Relaxed surfaces of CaEu2Ag2 (Cmmm)

Miller indices refer to the conventional cell with roughly a = 4.7 Å, b = 16.2 Å, c = 4.2 Å. A slab's termination, or an adsorbate's site, needn't be the most stable one. Unless it was free, the lattice is the bulk crystal's, which may come from another functional.

A (010) slab (4 Ag, 2 Ca and 4 Eu atoms), relaxed in RPBE with the first 4 atoms held:
10
Lattice="4.3028 0 0 0 9.5713 0 0 0 21.3122" pbc="T T F"
Ca 0 0.001 6.508
Ca 0 4.787 6.508
Eu 2.151 2.394 8.925
Eu 2.151 7.18 8.925
Ag 0 0.004 9.708
Ag 0 4.79 9.708
Ag 0 2.402 11.479
Ag 0 7.188 11.479
Eu 2.151 0.014 12.251
Eu 2.151 4.8 12.251

A (010) slab with N added as an adsorbate (8 Ag, 4 Ca, 8 Eu and 1 N atoms, net moment 0.5 μB), relaxed in RPBE with the first 12 atoms held:
21
Lattice="8.6056 0 0 0 9.5713 0 0 0 21.3122" pbc="T T F"
Eu 2.151 0.014 6.551
Eu 6.454 0.014 6.551
Eu 2.151 4.799 6.551
Eu 6.454 4.799 6.551
Ag 0 2.402 7.323
Ag 4.303 2.402 7.323
Ag 0 7.188 7.323
Ag 4.303 7.188 7.323
Ag 0 0.005 9.072
Ag 4.303 0.005 9.072
Ag 0 4.791 9.072
Ag 4.303 4.791 9.072
Eu 2.128 2.395 9.864
Eu 6.478 2.395 9.864
Eu 1.948 7.18 10.082
Eu 6.658 7.18 10.082
N 0 7.181 11.444
Ca 4.303 0.171 12.283
Ca 4.303 4.618 12.285
Ca 0 5.156 12.34
Ca 0 9.205 12.34

A (010) slab (8 Ag, 4 Ca and 8 Eu atoms), relaxed in RPBE with the first 12 atoms held:
20
Lattice="8.6056 0 0 0 9.5713 0 0 0 21.3122" pbc="T T F"
Eu 2.151 0.014 6.551
Eu 6.454 0.014 6.551
Eu 2.151 4.799 6.551
Eu 6.454 4.799 6.551
Ag 0 2.402 7.323
Ag 4.303 2.402 7.323
Ag 0 7.188 7.323
Ag 4.303 7.188 7.323
Ag 0 0.005 9.072
Ag 4.303 0.005 9.072
Ag 0 4.791 9.072
Ag 4.303 4.791 9.072
Eu 2.151 7.18 9.846
Eu 6.454 7.18 9.844
Eu 2.151 2.395 9.857
Eu 6.454 2.394 9.856
Ca 0.007 4.813 12.262
Ca 4.295 4.813 12.262
Ca 0.006 9.546 12.262
Ca 4.297 9.546 12.262
